Relaxed structures: P63/mmc Ta2GaC(0001) on R-3 ZnSnF6(01-12)

10 cells of Ta2GaC(0001) on 3 of ZnSnF6(01-12), with [1-100] along [01-1-1]; the film is strained by +2.3% and −3.1% in the plane and +0.4% along its normal. The learned potential PET-MAD placed the film on the substrate, for up to three pairs of terminations. DFT then relaxed up to 6 Å on each side of the interface, with the rest of the substrate held and the rest of the film rigid, and the same atoms of each slab alone.

The interface (20 C, 90 F, 20 Ga, 15 Sn, 40 Ta and 15 Zn atoms), relaxed in r2SCAN+rVV10:
200
Lattice="0 5.4848 0 -15.0001 0 0 0 0 44.8" pbc="T T F"
F -11.791 4.758 6.546
F -6.791 4.758 6.546
F -1.791 4.758 6.546
F -13.511 2.898 7.797
F -8.511 2.898 7.797
F -3.511 2.898 7.797
F -14.153 0.159 7.854
F -9.153 0.159 7.854
F -4.153 0.159 7.854
Sn -12.523 4.571 8.289
Sn -7.523 4.571 8.289
Sn -2.523 4.571 8.289
Zn -14.989 1.805 8.49
Zn -9.989 1.805 8.49
Zn -4.989 1.805 8.49
F -11.631 0.788 8.883
F -6.631 0.788 8.883
F -1.631 0.788 8.883
F -10.963 3.456 8.871
F -5.963 3.456 8.871
F -0.963 3.456 8.871
F -13.174 4.374 10.162
F -8.174 4.374 10.162
F -3.174 4.374 10.162
F -14.212 1.616 10.305
F -9.212 1.616 10.305
F -4.212 1.616 10.305
F -11.593 2.421 11.543
F -6.593 2.421 11.543
F -1.593 2.421 11.543
F -10.874 5.192 11.538
F -5.874 5.192 11.538
F -0.874 5.192 11.538
Sn -10 1.39 12.094
Sn -5 1.39 12.094
Sn 0 1.39 12.094
Zn -12.5 4.132 12.094
Zn -7.5 4.132 12.094
Zn -2.5 4.132 12.094
F -13.391 0.372 12.636
F -8.391 0.372 12.636
F -3.391 0.372 12.636
F -14.13 3.082 12.641
F -9.13 3.082 12.641
F -4.13 3.082 12.641
F -10.739 1.165 13.917
F -5.739 1.165 13.917
F -0.739 1.165 13.917
F -11.761 3.894 13.954
F -6.761 3.894 13.954
F -1.761 3.894 13.954
F -13.37 1.977 15.229
F -8.37 1.977 15.229
F -3.37 1.977 15.229
F -14.109 4.687 15.235
F -9.109 4.687 15.235
F -4.109 4.687 15.235
Zn -10 0.927 15.776
Zn -5 0.927 15.776
Zn 0 0.927 15.776
Sn -12.5 3.669 15.776
Sn -7.5 3.669 15.776
Sn -2.5 3.669 15.776
F -10.891 2.651 16.318
F -5.891 2.651 16.318
F -0.891 2.651 16.318
F -11.63 5.361 16.323
F -6.63 5.361 16.323
F -1.63 5.361 16.323
F -14.261 0.689 17.636
F -9.261 0.689 17.636
F -4.261 0.689 17.636
F -13.239 3.444 17.599
F -8.239 3.444 17.599
F -3.239 3.444 17.599
F -11.609 1.481 18.916
F -6.609 1.481 18.916
F -1.609 1.481 18.916
F -10.87 4.256 18.911
F -5.87 4.256 18.911
F -0.87 4.256 18.911
Sn -10.033 0.48 19.415
Sn -0.009 0.458 19.446
Zn -2.501 3.209 19.44
Sn -4.991 0.453 19.478
Zn -12.508 3.221 19.472
Zn -7.461 3.189 19.485
F -9.247 2.221 19.973
F -13.393 4.941 19.966
F -8.439 4.926 19.973
F -3.344 4.961 19.95
F -14.069 2.101 20.058
F -4.134 2.131 20.06
F -10.778 0.088 21.221
F -0.809 0.296 21.243
F -11.562 3.082 21.227
F -7.104 2.775 21.336
F -1.834 3.12 21.293
F -5.351 0.053 21.481
Zn -9.844 3.714 21.821
F -8.538 4.807 22.562
F -13.48 4.93 22.63
Sn -2.043 1.7 22.744
F -9.532 2.006 22.656
F -14.895 2.285 22.707
Sn -12.527 1.321 22.95
F -4.048 3.043 22.971
Sn -7.627 1.289 23.058
Zn -4.728 4.73 23.282
Zn -14.718 3.981 23.715
F -1.352 3.169 24.603
F -0.145 0.159 24.687
F -3.303 5.135 24.687
F -5.967 5.327 24.66
F -12.07 0.166 24.766
F -9.076 0.344 24.81
F -13.425 2.869 24.762
F -10.748 2.909 24.791
F -7.866 2.927 24.782
F -3.256 2.005 25.535
Ta -3.161 0.053 26.714
Ta -10.634 2.88 26.703
Ta -7.595 2.865 26.748
Ta -1.543 2.922 26.718
Ta -12.119 0.147 26.799
Ta -9.111 0.14 26.752
Ta -6.118 0.063 26.772
Ta -0.108 0.13 26.779
Ta -13.617 2.867 26.822
Ta -4.694 2.852 26.886
C -1.637 1.067 27.902
C -3.098 3.765 27.937
C -4.619 1.009 27.96
C -13.616 1.06 28.006
C -10.612 1.066 27.976
C -7.619 1.051 27.976
C -12.108 3.812 27.984
C -9.122 3.805 27.96
C -0.096 3.825 28.017
C -6.161 3.807 28.056
Ta -12.104 1.994 29.233
Ta -9.121 1.989 29.213
Ta -6.124 1.961 29.238
Ta -3.109 1.98 29.184
Ta -0.136 1.987 29.219
Ta -13.617 4.734 29.24
Ta -10.611 4.726 29.227
Ta -7.629 4.724 29.233
Ta -4.601 4.728 29.226
Ta -1.636 4.74 29.195
Ga -12.118 0.198 31.389
Ga -9.118 0.198 31.389
Ga -6.118 0.198 31.389
Ga -3.118 0.198 31.389
Ga -0.118 0.198 31.389
Ga -13.618 2.94 31.389
Ga -10.618 2.94 31.389
Ga -7.618 2.94 31.389
Ga -4.618 2.94 31.389
Ga -1.618 2.94 31.389
Ta -12.119 1.97 33.544
Ta -9.119 1.97 33.544
Ta -6.119 1.97 33.544
Ta -3.119 1.97 33.544
Ta -0.119 1.97 33.544
Ta -13.619 4.712 33.544
Ta -10.619 4.712 33.544
Ta -7.619 4.712 33.544
Ta -4.619 4.712 33.544
Ta -1.619 4.712 33.544
C -13.618 1.047 34.806
C -10.618 1.047 34.806
C -7.618 1.047 34.806
C -4.617 1.047 34.806
C -1.618 1.047 34.806
C -12.118 3.789 34.806
C -9.118 3.789 34.806
C -6.117 3.789 34.806
C -3.118 3.789 34.806
C -0.118 3.789 34.806
Ta -12.118 0.115 36.05
Ta -9.118 0.115 36.05
Ta -6.118 0.115 36.05
Ta -3.118 0.115 36.05
Ta -0.118 0.115 36.05
Ta -13.618 2.857 36.05
Ta -10.618 2.857 36.05
Ta -7.618 2.857 36.05
Ta -4.618 2.857 36.05
Ta -1.618 2.857 36.05
Ga -12.117 1.937 38.188
Ga -9.117 1.937 38.188
Ga -6.117 1.937 38.188
Ga -3.117 1.937 38.188
Ga -0.117 1.937 38.188
Ga -13.617 4.679 38.188
Ga -10.617 4.679 38.188
Ga -7.617 4.679 38.188
Ga -4.617 4.679 38.188
Ga -1.617 4.679 38.188

The strained slab of P63/mmc Ta2GaC(0001) alone (20 C, 20 Ga and 40 Ta atoms), relaxed in r2SCAN+rVV10:
80
Lattice="0 5.4848 0 -15.0001 0 0 0 0 25.6" pbc="T T F"
Ta -12.107 0.166 7.119
Ta -9.106 0.166 7.119
Ta -6.106 0.166 7.119
Ta -3.106 0.166 7.119
Ta -0.106 0.166 7.119
Ta -13.606 2.908 7.119
Ta -10.606 2.908 7.119
Ta -7.606 2.908 7.119
Ta -4.606 2.908 7.119
Ta -1.606 2.908 7.119
C -13.607 1.095 8.31
C -10.607 1.095 8.31
C -7.606 1.095 8.31
C -4.606 1.095 8.31
C -1.606 1.095 8.31
C -12.107 3.837 8.31
C -9.107 3.837 8.31
C -6.106 3.837 8.31
C -3.106 3.837 8.31
C -0.106 3.837 8.31
Ta -12.107 2.022 9.565
Ta -9.107 2.022 9.565
Ta -6.106 2.022 9.565
Ta -3.106 2.022 9.565
Ta -0.106 2.022 9.565
Ta -13.607 4.765 9.565
Ta -10.607 4.765 9.565
Ta -7.606 4.765 9.565
Ta -4.606 4.765 9.565
Ta -1.606 4.765 9.565
Ga -12.106 0.241 11.734
Ga -9.106 0.241 11.734
Ga -6.106 0.241 11.734
Ga -3.106 0.241 11.734
Ga -0.106 0.241 11.734
Ga -13.606 2.983 11.734
Ga -10.606 2.983 11.734
Ga -7.606 2.983 11.734
Ga -4.606 2.983 11.734
Ga -1.606 2.983 11.734
Ta -12.107 2.013 13.889
Ta -9.107 2.013 13.889
Ta -6.107 2.013 13.889
Ta -3.107 2.013 13.889
Ta -0.107 2.013 13.889
Ta -13.607 4.755 13.889
Ta -10.607 4.755 13.889
Ta -7.607 4.755 13.889
Ta -4.607 4.755 13.889
Ta -1.607 4.755 13.889
C -13.606 1.09 15.15
C -10.606 1.09 15.15
C -7.606 1.09 15.15
C -4.606 1.09 15.15
C -1.606 1.09 15.15
C -12.106 3.832 15.15
C -9.106 3.832 15.15
C -6.106 3.832 15.15
C -3.106 3.832 15.15
C -0.106 3.832 15.15
Ta -12.106 0.158 16.395
Ta -9.106 0.158 16.395
Ta -6.106 0.158 16.395
Ta -3.106 0.158 16.395
Ta -0.106 0.158 16.395
Ta -13.606 2.9 16.395
Ta -10.606 2.9 16.395
Ta -7.606 2.9 16.395
Ta -4.606 2.9 16.395
Ta -1.606 2.9 16.395
Ga -12.105 1.98 18.532
Ga -9.105 1.98 18.532
Ga -6.105 1.98 18.532
Ga -3.105 1.98 18.532
Ga -0.105 1.98 18.532
Ga -13.605 4.722 18.532
Ga -10.605 4.722 18.532
Ga -7.605 4.722 18.532
Ga -4.605 4.722 18.532
Ga -1.605 4.722 18.532
